Relaxed point defects in SrLa2Se4 (I-42d)

Each is one defect in a periodic cell, named by the atoms that it adds and removes. Nearby atoms may have rearranged, and its site needn't be the most stable one. Unless it was free, the lattice is the bulk crystal's, which may come from another functional.

Sr in place of one Se atom (La16Se31Sr9, charge +1, atomic moments summing to 0.5 μB), loosely relaxed in r2SCAN+rVV10:
56
Lattice="0 9.1276 -9.0992 9.1276 0 -9.0992 -9.1276 0 -9.0992" pbc="T T T"
Se -0.536 7.812 -24.506
La -1.164 6.889 -21.599
Se 1.579 8.415 -20.967
Sr -4.588 9.123 -20.452
Se -3.897 6.174 -19.939
La -2.289 3.388 -19.284
La 2.294 5.759 -19.319
Se -0.686 6.129 -18.694
Se 0.684 2.861 -18.506
Sr 0.02 9.117 -18.187
Se 2.994 8.457 -17.683
Se -6.267 8.538 -17.593
La -3.383 6.857 -17.069
La 5.724 6.863 -17.06
Se -2.986 3.897 -16.402
Se -6.13 5.24 -16.433
Se 2.982 5.255 -16.427
Sr 0.947 1.331 -15.902
Sr -0.063 4.726 -15.88
Se -0.688 7.608 -15.412
La 2.3 7.975 -14.79
La -6.67 7.655 -14.654
La -2.433 1.221 -14.65
Se 3.542 1.582 -14.285
Se -5.337 1.587 -14.153
Se -3.801 7.546 -14.121
Se 5.278 7.527 -14.143
Sr 4.53 4.533 -13.651
Sr -4.541 4.533 -13.642
Se -1.63 3.904 -13.103
Se 7.525 3.903 -13.089
Se -7.557 5.201 -13.12
Se 1.574 5.244 -13.138
La -1.199 6.797 -12.539
La 1.073 2.335 -12.357
Se 1.598 8.418 -11.908
Se -1.607 0.677 -11.832
Sr 4.538 0.019 -11.356
Se -5.293 3.015 -11.028
Se 3.88 2.974 -10.873
Se -3.903 6.19 -10.846
La -2.317 3.398 -10.224
La 2.287 5.738 -10.23
Se -0.716 6.081 -9.605
Se 0.68 2.991 -9.514
Sr -0.113 8.951 -9.481
Se -2.915 0.654 -8.592
Se 6.215 0.708 -8.553
La -5.331 2.437 -8.174
La 3.377 2.287 -7.974
Se -2.871 3.943 -7.256
Sr 0.016 4.622 -6.793
Se 0.65 1.625 -6.29
La -2.318 1.223 -5.697
La 1.135 2.276 -3.402
Se -1.638 0.7 -2.836

La in place of one Se atom (La17Se31Sr8, charge +1, atomic moments summing to 2 μB), loosely relaxed in r2SCAN+rVV10:
56
Lattice="0 9.1276 -9.0992 9.1276 0 -9.0992 -9.1276 0 -9.0992" pbc="T T T"
Se -0.582 7.721 -24.492
La -1.161 6.882 -21.587
Se 1.578 8.403 -20.921
Sr -4.598 9.115 -20.452
Se -3.892 6.173 -19.932
La -2.279 3.395 -19.283
La 2.301 5.794 -19.323
Se -0.68 6.128 -18.693
Se 0.701 2.853 -18.48
Se 3.023 8.473 -17.674
Se -6.291 8.531 -17.616
La -3.383 6.86 -17.06
La 5.732 6.877 -17.049
Se -2.981 3.907 -16.399
Se -6.123 5.249 -16.432
Se 2.997 5.267 -16.435
Sr -0.03 4.711 -15.861
La 0.779 1.268 -15.819
Se -0.677 7.611 -15.43
La 2.31 7.966 -14.792
La -6.699 7.73 -14.652
La -2.424 1.227 -14.64
Se 3.5 1.581 -14.297
Se -5.329 1.606 -14.139
Se 5.268 7.524 -14.131
Se -3.782 7.59 -14.121
Sr 4.519 4.54 -13.654
Sr -4.567 4.583 -13.647
Se -1.636 3.909 -13.115
Se 7.515 3.901 -13.11
Se -7.562 5.198 -13.095
Se 1.572 5.277 -13.132
La -1.189 6.823 -12.555
La -7.981 2.295 -12.491
La 1.052 2.293 -12.505
Se 1.593 8.436 -11.925
Se -1.626 0.688 -11.799
Sr 4.543 0.018 -11.339
Se -5.237 3.015 -10.971
Se 3.903 2.968 -10.881
Se -3.88 6.192 -10.85
La -2.252 3.406 -10.244
La 2.283 5.698 -10.246
Se 0.711 2.977 -9.559
Se -0.713 6.071 -9.615
Sr -0.086 8.94 -9.503
Sr 0.029 0.002 -9.095
Se -2.948 0.679 -8.593
Se 6.26 0.714 -8.538
La -5.458 2.364 -8.118
La 3.391 2.301 -7.971
Se -2.911 3.917 -7.294
Sr 0.022 4.614 -6.801
Se 0.66 1.628 -6.288
La -2.276 1.216 -5.703
Se -1.631 0.716 -2.838

La in place of one Se atom (La17Se31Sr8, charge +3, atomic moments summing to 1 μB), relaxed in r2SCAN+rVV10:
56
Lattice="0 9.1276 -9.0992 9.1276 0 -9.0992 -9.1276 0 -9.0992" pbc="T T T"
Se -0.514 7.884 -24.473
La -1.155 6.877 -21.585
Se 1.591 8.411 -20.958
Sr -4.595 9.115 -20.457
Se -3.9 6.182 -19.923
La 2.319 5.794 -19.345
Se -0.671 6.126 -18.71
Se 0.686 2.881 -18.522
Sr 0.035 9.118 -18.194
Se 3.035 8.451 -17.699
Se -6.391 8.6 -17.53
La -3.34 6.844 -17.066
La 5.724 6.862 -17.081
Se -6.072 5.243 -16.45
Se 2.992 5.242 -16.453
Se -2.906 3.868 -16.393
La 0.722 1.411 -15.987
Sr -0.015 4.834 -15.886
Se -0.681 7.646 -15.425
La 2.324 7.963 -14.808
La -2.511 1.173 -14.634
La -6.656 7.635 -14.649
Se 3.3 1.606 -14.37
Se 5.293 7.505 -14.15
Se -5.356 1.582 -14.146
Se -3.792 7.624 -14.133
Sr -4.524 4.55 -13.662
Sr 4.516 4.533 -13.664
Se -1.58 3.86 -13.159
Se 1.563 5.24 -13.154
Se 7.526 3.914 -13.131
Se -7.546 5.195 -13.121
La -1.182 6.81 -12.559
La 1.088 2.302 -12.345
Se 1.604 8.409 -11.94
Se -1.595 0.689 -11.821
Sr 4.564 0.009 -11.348
Se -5.25 3.019 -11.006
Se 3.898 2.961 -10.901
Se -3.857 6.171 -10.887
La -2.248 3.402 -10.263
La 2.288 5.708 -10.253
La 6.833 3.396 -10.222
Se -0.713 6.056 -9.603
Sr -0.124 8.92 -9.57
Se 0.709 2.997 -9.509
Se -2.956 0.664 -8.615
Se 6.269 0.707 -8.545
La -5.405 2.377 -8.182
La 3.405 2.277 -7.988
Se -2.907 3.907 -7.299
Sr 0.032 4.63 -6.803
Se 0.678 1.63 -6.314
La -2.236 1.239 -5.737
La 1.138 2.278 -3.422
Se -1.631 0.723 -2.878

La in place of one Se atom (La17Se31Sr8, charge +5), loosely relaxed in r2SCAN+rVV10:
56
Lattice="0 9.1276 -9.0992 9.1276 0 -9.0992 -9.1276 0 -9.0992" pbc="T T T"
Se -0.528 7.903 -24.466
La -1.169 6.864 -21.566
Se 1.599 8.429 -20.952
Sr -4.589 9.116 -20.462
Sr 4.592 9.111 -20.426
Se -3.9 6.189 -19.915
La 2.334 5.828 -19.372
Se -0.657 6.093 -18.713
Se 0.67 2.807 -18.388
Sr 0.024 9.098 -18.188
Se 3.032 8.452 -17.703
Se -6.502 8.721 -17.461
La -3.311 6.832 -17.064
La 5.703 6.846 -17.09
Se -6.067 5.297 -16.465
Se 3.019 5.267 -16.468
Se -2.931 3.863 -16.394
La 0.786 1.247 -15.989
Sr 0.009 4.832 -15.938
Se -0.668 7.642 -15.439
La 2.334 7.968 -14.795
La -2.638 1.186 -14.665
La -6.63 7.594 -14.585
Se 3.173 1.673 -14.389
Se 5.305 7.512 -14.154
Se -5.383 1.595 -14.127
Se -3.779 7.659 -14.145
Sr -4.513 4.559 -13.667
Sr 4.531 4.561 -13.651
Se -1.489 3.77 -13.269
Se 1.562 5.224 -13.159
Se 7.529 3.908 -13.136
Se -7.551 5.183 -13.12
La -1.158 6.8 -12.58
La 1.119 2.312 -12.217
Se -1.575 0.706 -11.869
Se 1.606 8.409 -11.913
Se -5.281 3.019 -10.981
Se 3.892 2.951 -10.915
Se -3.823 6.133 -10.922
La -2.223 3.403 -10.302
La 2.293 5.72 -10.268
La 6.824 3.396 -10.227
Se -0.708 6.031 -9.613
Sr -0.226 8.891 -9.609
Se 0.71 3 -9.472
Se -2.985 0.671 -8.645
Se 6.23 0.71 -8.545
La -5.312 2.485 -8.163
La 3.384 2.291 -7.993
Se -2.866 3.912 -7.312
Sr 0.05 4.634 -6.793
Se 0.696 1.629 -6.308
La -2.2 1.237 -5.759
La 1.113 2.275 -3.404
Se -1.636 0.729 -2.898

La in place of one Se atom (La17Se31Sr8, charge -1), loosely relaxed in r2SCAN+rVV10:
56
Lattice="0 9.1276 -9.0992 9.1276 0 -9.0992 -9.1276 0 -9.0992" pbc="T T T"
Se -0.556 7.433 -24.489
La -1.175 6.904 -21.611
Se 1.566 8.382 -20.915
Se -3.897 6.196 -19.928
La -2.214 3.388 -19.257
La 2.329 5.786 -19.323
Se -0.655 6.119 -18.713
Se 0.752 2.827 -18.516
Se 3.072 8.521 -17.697
Se -6.325 8.561 -17.621
La -3.389 6.886 -17.065
La 5.839 6.929 -17.015
Se -6.139 5.258 -16.454
Se -3.003 3.994 -16.419
Se 3.016 5.301 -16.447
La 0.304 1.089 -15.912
Sr 0.001 4.644 -15.866
Se -0.669 7.57 -15.463
La 2.348 7.954 -14.85
La -2.224 1.487 -14.661
La -6.771 7.749 -14.674
Se 3.306 1.537 -14.382
Se -5.262 1.608 -14.171
Se 5.272 7.51 -14.131
Se -3.804 7.624 -14.131
Sr 4.515 4.51 -13.673
Sr -4.57 4.615 -13.653
Se 1.579 5.258 -13.154
Se 7.509 3.902 -13.098
Se -1.648 4.012 -13.056
Se -7.542 5.185 -13.083
La -1.191 6.864 -12.581
La -7.927 2.314 -12.511
La 0.98 2.268 -12.542
Se 1.642 8.438 -12.02
Se -1.625 0.723 -11.765
Sr -4.561 0.021 -11.413
Sr 4.518 0.032 -11.381
Se -5.205 3.035 -10.994
Se 3.963 2.966 -10.876
Se -3.873 6.244 -10.823
La 2.284 5.676 -10.275
La -2.268 3.421 -10.219
Sr -0.01 8.924 -9.664
Se 0.742 2.964 -9.553
Se -0.687 6.065 -9.647
Sr 0.035 0.01 -9.106
Se -2.979 0.693 -8.586
Se 6.42 0.713 -8.513
La -5.557 2.406 -8.131
La 3.46 2.312 -7.952
Se -2.931 3.912 -7.28
Sr 0.04 4.529 -6.803
Se 0.672 1.58 -6.276
La -2.297 1.21 -5.725
Se -1.644 0.734 -2.871

La in place of one Se atom (La17Se31Sr8, charge -3), loosely relaxed in r2SCAN+rVV10:
56
Lattice="0 9.1276 -9.0992 9.1276 0 -9.0992 -9.1276 0 -9.0992" pbc="T T T"
Se -0.57 7.646 -24.54
La -1.165 6.926 -21.644
Se 1.572 8.347 -20.889
Se -3.885 6.197 -19.947
La -2.2 3.385 -19.274
La 2.301 5.787 -19.323
Se -0.665 6.135 -18.731
Se 0.706 2.785 -18.339
Se 2.988 8.471 -17.663
Se -6.198 8.495 -17.64
La -3.405 6.892 -17.073
La 5.744 6.899 -17.033
Se -2.991 3.971 -16.443
Se -6.151 5.226 -16.448
Se 3 5.276 -16.432
Sr -0.025 4.676 -15.86
La 0.65 1.364 -15.414
Se -0.66 7.6 -15.443
La -2.182 1.41 -14.782
La 2.303 7.965 -14.778
La -6.729 7.777 -14.646
Se 3.658 1.55 -14.274
Se -5.236 1.554 -14.197
Se -3.784 7.549 -14.127
Se 5.24 7.458 -14.132
Sr -4.609 4.556 -13.689
Sr 4.506 4.486 -13.644
Se 1.554 5.258 -13.151
Se 7.515 3.914 -13.109
Se -1.714 4.006 -13.098
Se -7.56 5.19 -13.099
La 0.873 2.149 -12.699
La -7.988 2.298 -12.459
La -1.175 6.852 -12.525
Se 1.577 8.444 -11.893
Se -1.715 0.704 -11.801
Sr -4.607 0.006 -11.394
Sr 4.509 0.065 -11.395
Se -5.287 3.033 -11.023
Se 4.009 3.005 -10.833
Se -3.898 6.251 -10.826
La 2.282 5.617 -10.284
La -2.319 3.405 -10.23
Se 0.744 2.945 -9.637
Se -0.703 6.059 -9.617
Sr -0.059 8.939 -9.338
Sr 0.023 0.03 -9.13
Se -2.928 0.69 -8.561
Se 6.204 0.692 -8.617
La -5.472 2.412 -8.121
La 3.461 2.282 -7.974
Se -2.909 3.94 -7.296
Sr 0.021 4.579 -6.828
Se 0.671 1.631 -6.256
La -2.33 1.197 -5.682
Se -1.611 0.713 -2.8

La in place of one Se atom (La17Se31Sr8, charge +2, atomic moments summing to 1.5 μB), relaxed in r2SCAN+rVV10:
56
Lattice="0 9.1276 -9.0992 9.1276 0 -9.0992 -9.1276 0 -9.0992" pbc="T T T"
Se -0.555 7.792 -24.502
La -1.16 6.883 -21.593
Se 1.579 8.431 -20.973
Sr -4.585 9.12 -20.47
Se -3.891 6.176 -19.937
La -2.288 3.388 -19.29
La 2.304 5.787 -19.325
Se -0.676 6.118 -18.707
Se 0.688 2.824 -18.442
Sr 0.025 9.113 -18.19
Se 3.009 8.447 -17.691
Se -6.284 8.531 -17.602
La -3.369 6.864 -17.072
La 5.723 6.872 -17.06
Se -2.989 3.903 -16.399
Se -6.117 5.229 -16.443
Se 2.978 5.236 -16.436
Sr -0.058 4.733 -15.886
La 0.822 1.288 -15.789
Se -0.68 7.617 -15.426
La 2.305 7.953 -14.798
La -2.474 1.249 -14.671
La -6.658 7.651 -14.694
Se 3.449 1.61 -14.298
Se -5.345 1.596 -14.135
Se 5.279 7.525 -14.144
Se -3.779 7.607 -14.123
Sr 4.523 4.544 -13.651
Sr -4.558 4.574 -13.647
Se -1.618 3.904 -13.125
Se 7.517 3.901 -13.106
Se -7.566 5.196 -13.094
Se 1.565 5.246 -13.14
La -7.989 2.281 -12.489
La -1.183 6.822 -12.543
La 1.1 2.34 -12.313
Se 1.596 8.418 -11.927
Se -1.597 0.705 -11.839
Sr 4.55 0.018 -11.351
Se -5.258 3.019 -10.984
Se 3.891 2.977 -10.865
Se -3.88 6.186 -10.858
La -2.264 3.414 -10.251
La 2.292 5.74 -10.234
Se -0.718 6.066 -9.602
Se 0.686 2.999 -9.485
Sr -0.103 8.937 -9.496
Se -2.934 0.68 -8.612
Se 6.228 0.71 -8.549
La -5.419 2.354 -8.153
La 3.384 2.28 -7.97
Se -2.913 3.913 -7.289
Sr 0.014 4.619 -6.781
Se 0.665 1.621 -6.281
La -2.261 1.223 -5.709
Se -1.626 0.717 -2.844

La in place of one Se atom (La17Se31Sr8, charge +4, atomic moments summing to 0.5 μB), loosely relaxed in r2SCAN+rVV10:
56
Lattice="0 9.1276 -9.0992 9.1276 0 -9.0992 -9.1276 0 -9.0992" pbc="T T T"
Se -0.552 7.843 -24.469
La -1.161 6.874 -21.57
Se 1.602 8.416 -20.952
Sr -4.59 9.116 -20.449
Sr 4.587 9.118 -20.429
Se -3.897 6.187 -19.914
La 2.337 5.808 -19.346
Se -0.655 6.107 -18.708
Se 0.694 2.852 -18.429
Sr 0.041 9.109 -18.196
Se 3.05 8.46 -17.698
Se -6.461 8.68 -17.478
La -3.314 6.835 -17.061
La 5.722 6.846 -17.091
Se -6.057 5.279 -16.453
Se 3.024 5.257 -16.456
Se -2.906 3.856 -16.386
La 0.574 1.303 -15.957
Sr 0.021 4.834 -15.901
Se -0.676 7.646 -15.433
La 2.325 7.964 -14.805
La -2.629 1.186 -14.623
La -6.647 7.633 -14.626
Se 3.194 1.648 -14.437
Se -5.381 1.596 -14.142
Se 5.291 7.512 -14.149
Se -3.789 7.657 -14.136
Sr 4.519 4.538 -13.665
Sr -4.514 4.569 -13.666
Se -1.531 3.809 -13.224
Se 7.527 3.917 -13.131
Se -7.541 5.192 -13.119
Se 1.571 5.252 -13.15
La -1.162 6.809 -12.572
La 1.134 2.309 -12.33
Se -1.58 0.701 -11.852
Se 1.613 8.416 -11.933
Se -5.263 3.018 -10.993
Se 3.905 2.948 -10.927
Se -3.828 6.146 -10.912
La -2.228 3.398 -10.283
La 2.293 5.72 -10.258
La 6.831 3.395 -10.218
Se -0.708 6.04 -9.61
Sr -0.144 8.903 -9.6
Se 0.718 2.996 -9.505
Se -2.965 0.665 -8.634
Se 6.287 0.705 -8.517
La -5.363 2.413 -8.176
La 3.389 2.294 -8.01
Se -2.891 3.895 -7.307
Sr 0.046 4.627 -6.803
Se 0.69 1.632 -6.31
La -2.218 1.239 -5.741
La 1.12 2.278 -3.407
Se -1.629 0.729 -2.881

La in place of one Se atom (La17Se31Sr8, charge -2, atomic moments summing to 0.5 μB), loosely relaxed in r2SCAN+rVV10:
56
Lattice="0 9.1276 -9.0992 9.1276 0 -9.0992 -9.1276 0 -9.0992" pbc="T T T"
Se -0.559 7.694 -24.536
La -1.166 6.921 -21.646
Se 1.58 8.332 -20.886
Sr -4.598 9.121 -20.496
Se -3.881 6.179 -19.955
La -2.233 3.394 -19.277
La 2.296 5.774 -19.315
Se -0.673 6.13 -18.729
Se 0.695 2.792 -18.388
Se -6.185 8.473 -17.659
Se 2.986 8.463 -17.66
La -3.416 6.885 -17.082
La 5.74 6.903 -17.033
Se -2.993 3.973 -16.434
Se -6.152 5.231 -16.445
Se 2.999 5.27 -16.433
Sr -0.024 4.687 -15.856
La 0.693 1.439 -15.403
Se -0.662 7.609 -15.44
La -2.184 1.409 -14.798
La 2.311 7.951 -14.781
La -6.728 7.799 -14.646
Se 3.661 1.562 -14.287
Se -5.237 1.556 -14.186
Se 5.247 7.458 -14.137
Se -3.777 7.564 -14.122
Sr -4.605 4.571 -13.68
Sr 4.502 4.496 -13.638
Se 7.512 3.902 -13.11
Se -1.701 4 -13.088
Se -7.571 5.179 -13.101
Se 1.552 5.254 -13.147
La 0.888 2.13 -12.664
La -7.98 2.282 -12.489
La -1.185 6.847 -12.536
Se 1.577 8.442 -11.896
Se -1.708 0.698 -11.812
Sr 4.515 0.055 -11.375
Se -5.284 3.017 -11.001
Se 3.98 2.994 -10.829
Se -3.91 6.231 -10.827
La 2.281 5.637 -10.281
La -2.292 3.396 -10.239
Se 0.734 2.949 -9.624
Se -0.707 6.065 -9.627
Sr -0.056 8.943 -9.313
Sr 0.026 0.02 -9.13
Se -2.925 0.688 -8.568
Se 6.192 0.7 -8.619
La -5.488 2.381 -8.119
La 3.438 2.283 -7.964
Se -2.912 3.937 -7.303
Sr 0.021 4.603 -6.823
Se 0.672 1.635 -6.269
La -2.319 1.203 -5.685
Se -1.606 0.712 -2.794

La in place of one Sr atom (La33Se64Sr15, charge +1), relaxed in r2SCAN+rVV10:
112
Lattice="9.1276 -9.1276 9.0992 9.1276 9.1276 9.0992 -9.1276 -9.1276 9.0992" pbc="T T T"
La 0.001 0 -0.001
Se -0.677 -1.57 2.736
La 2.294 -1.183 3.441
Se 3.865 1.588 4.043
Sr -4.559 -4.562 4.549
Se 1.591 -3.874 5.055
La -1.167 -2.281 5.685
Se 1.587 -0.682 6.323
Sr 4.562 -0.003 6.83
Se 3.881 -6.163 7.338
Se -5.262 -6.149 7.333
Se 5.254 -2.972 7.331
Se 3.873 2.968 7.327
La -2.282 -5.734 7.958
La 6.826 -5.718 7.956
La 2.286 -3.386 7.965
La 6.831 3.376 7.958
Se 0.686 -6.152 8.594
Se -0.686 -2.969 8.586
Se 8.453 -2.996 8.592
Se 8.46 6.218 8.59
Sr 0 -9.128 9.099
Sr 0 0 9.099
Sr 9.127 0 9.099
Se -2.995 -8.455 9.608
Se 6.218 -8.461 9.61
Se 2.968 -0.685 9.616
Se 6.151 0.686 9.606
La -5.715 -6.829 10.243
La 3.377 -6.832 10.24
La 5.734 -2.281 10.241
La 3.385 2.285 10.234
Se -2.972 -5.256 10.87
Se 6.149 -5.262 10.867
Se 2.969 -3.873 10.873
Se 6.161 3.881 10.861
Sr -0.003 -4.563 11.369
Sr 9.121 -4.562 11.375
Sr 9.134 4.562 11.374
Se 9.804 -7.558 11.834
Se -0.684 -10.721 11.88
Se 0.683 -7.536 11.878
Se -0.682 -1.589 11.878
Se 8.437 -1.593 11.879
Se 9.817 1.593 11.879
La 2.281 -10.298 12.514
La -2.283 -7.958 12.513
La 6.833 -7.945 12.54
La 2.28 -1.168 12.516
La 11.405 -1.175 12.512
La 6.85 1.174 12.511
Se -3.875 -10.722 13.142
Se 5.262 -10.716 13.142
Se 3.873 -7.534 13.141
Se 5.244 -1.589 13.148
Se 3.873 1.591 13.145
Se 13.01 1.588 13.148
Sr 4.562 -4.56 13.649
Sr 13.686 -4.566 13.648
Sr 13.693 4.559 13.649
Se 1.594 -13.003 14.158
Se -1.596 -5.253 14.157
Se 7.537 -5.254 14.154
Se 1.588 -3.866 14.158
Se 10.715 -3.883 14.152
Se 7.539 3.883 14.151
La -1.171 -11.411 14.785
La 1.166 -6.849 14.783
La 10.295 -6.847 14.784
La -1.183 -2.296 14.758
La 7.952 -2.278 14.786
La 10.302 2.277 14.787
Se 1.592 -9.812 15.419
Se -1.595 -8.445 15.419
Se 7.539 -8.446 15.422
Se 10.72 -0.691 15.42
Se 7.534 0.689 15.42
Se 1.569 -0.677 15.465
Sr 4.564 -9.125 15.929
Sr 4.564 0.007 15.922
Sr 13.69 -0.007 15.923
Se 5.254 -12.096 16.429
Se 3.871 -6.157 16.429
Se 5.245 -2.965 16.438
Se 14.39 -2.979 16.432
La 2.295 -12.504 17.059
La 6.841 -5.742 17.065
La 2.3 -3.41 17.054
La 11.41 -3.394 17.058
Se 0.668 -15.345 17.69
Se 9.813 -6.159 17.684
Se 0.673 -6.132 17.689
Se 8.442 -2.977 17.693
Se 2.975 -9.814 18.705
Se 6.159 -8.444 18.716
Se 2.911 -0.668 18.709
Se 12.123 -0.673 18.708
La 5.74 -11.415 19.338
La 3.393 -6.847 19.34
La 5.752 -2.296 19.34
La 14.844 -2.3 19.344
Se 2.965 -13.011 19.961
Se 6.158 -5.256 19.972
Se 2.978 -3.866 19.966
Se 12.099 -3.874 19.969
Sr 9.13 -4.565 20.468
Se 9.808 -7.539 20.977
La 6.846 -7.962 21.615
Se 5.253 -10.719 22.246
Se 7.539 -5.263 23.257
La 10.311 -6.833 23.858
Se 7.558 -8.452 24.565

Sr in place of one La atom (La31Se64Sr17, charge -1), relaxed in r2SCAN+rVV10:
112
Lattice="9.1276 -9.1276 9.0992 9.1276 9.1276 9.0992 -9.1276 -9.1276 9.0992" pbc="T T T"
Se -0.692 -1.606 2.786
La 2.288 -1.151 3.398
Se 3.862 1.572 4.103
Se 1.591 -3.883 5.059
La -1.175 -2.289 5.691
Se 1.584 -0.697 6.325
Sr 4.559 0.007 6.818
Se 3.866 -6.157 7.328
Se -5.267 -6.137 7.27
Se 5.243 -2.969 7.328
Se 3.881 2.983 7.351
La -2.323 -5.75 7.975
La 6.84 -5.732 7.957
La 2.277 -3.388 7.96
La 6.843 3.391 7.96
Se 0.679 -6.154 8.588
Se -0.681 -2.97 8.59
Se 8.434 -2.959 8.588
Se 8.44 6.161 8.594
Sr -9.098 -9.115 9.109
Sr -0.004 -0.004 9.097
Se -2.923 -8.469 9.593
Se 6.16 -8.445 9.603
Se 2.97 -0.684 9.604
Se 6.156 0.686 9.603
Sr -5.743 -6.847 10.236
La 3.387 -6.847 10.236
La 5.743 -2.282 10.233
La 3.385 2.281 10.235
Se -2.924 -5.224 10.878
Se 6.16 -5.246 10.87
Se 2.978 -3.877 10.866
Se 6.156 3.878 10.868
Sr 0.01 -4.56 11.377
Sr 9.157 -4.578 11.362
Sr 9.128 4.563 11.376
Se -0.682 -10.722 11.882
Se 9.764 -7.551 11.913
Se 0.678 -7.538 11.883
Se -0.678 -1.589 11.884
Se 8.44 -1.599 11.878
Se 9.808 1.592 11.879
La 2.276 -10.306 12.509
La 6.84 -7.961 12.517
La -2.322 -7.943 12.495
La 2.284 -1.168 12.512
La 11.412 -1.178 12.498
La 6.844 1.171 12.51
Se -3.877 -10.731 13.137
Se 5.243 -10.723 13.144
Se 3.866 -7.536 13.144
Se 5.248 -1.597 13.141
Se 3.881 1.579 13.121
Se 13.007 1.593 13.14
Sr -4.572 -4.579 13.622
Sr 4.563 -4.568 13.65
Sr 13.686 4.564 13.642
Sr 4.558 4.556 13.652
Se 1.584 -12.995 14.147
Se -1.592 -5.243 14.165
Se 7.531 -5.248 14.156
Se 1.595 -3.874 14.156
Se 10.717 -3.88 14.161
Se 7.532 3.874 14.16
La -1.175 -11.405 14.78
La 10.306 -6.854 14.783
La 1.166 -6.842 14.784
La -1.175 -2.279 14.787
La 7.952 -2.287 14.783
La 10.294 2.278 14.786
Se 1.59 -9.808 15.412
Se -1.595 -8.439 15.41
Se 7.527 -8.448 15.422
Se 1.589 -0.683 15.409
Se 10.722 -0.69 15.414
Se 7.537 0.678 15.405
Sr 4.559 -9.128 15.928
Sr 4.556 0.015 15.947
Sr 13.691 0.003 15.919
Se 5.25 -12.088 16.434
Se 3.879 -6.158 16.431
Se 5.255 -2.977 16.421
Se 14.376 -2.967 16.431
La 2.288 -12.538 17.074
La 6.848 -5.739 17.057
La 2.286 -3.387 17.072
La 11.412 -3.397 17.058
Se 0.637 -15.269 17.658
Se 0.681 -6.156 17.692
Se 9.812 -6.16 17.694
Se 8.45 -2.976 17.687
Sr 0 -9.127 18.192
Sr 9.138 -0.005 18.192
Se 2.97 -9.786 18.692
Se 6.158 -8.44 18.709
Se 2.984 -0.749 18.689
Se 12.106 -0.687 18.704
La 5.738 -11.415 19.342
La 3.389 -6.847 19.335
La 5.738 -2.277 19.328
La 14.871 -2.281 19.337
Se 2.984 -12.944 19.981
Se 6.158 -5.253 19.962
Se 2.97 -3.906 19.978
Se 12.098 -3.881 19.966
Sr 9.124 -4.561 20.472
Se 9.812 -7.532 20.975
La 6.849 -7.954 21.613
Se 5.255 -10.715 22.249
Se 7.526 -5.245 23.249
La 10.306 -6.836 23.886
Se 7.531 -8.445 24.515
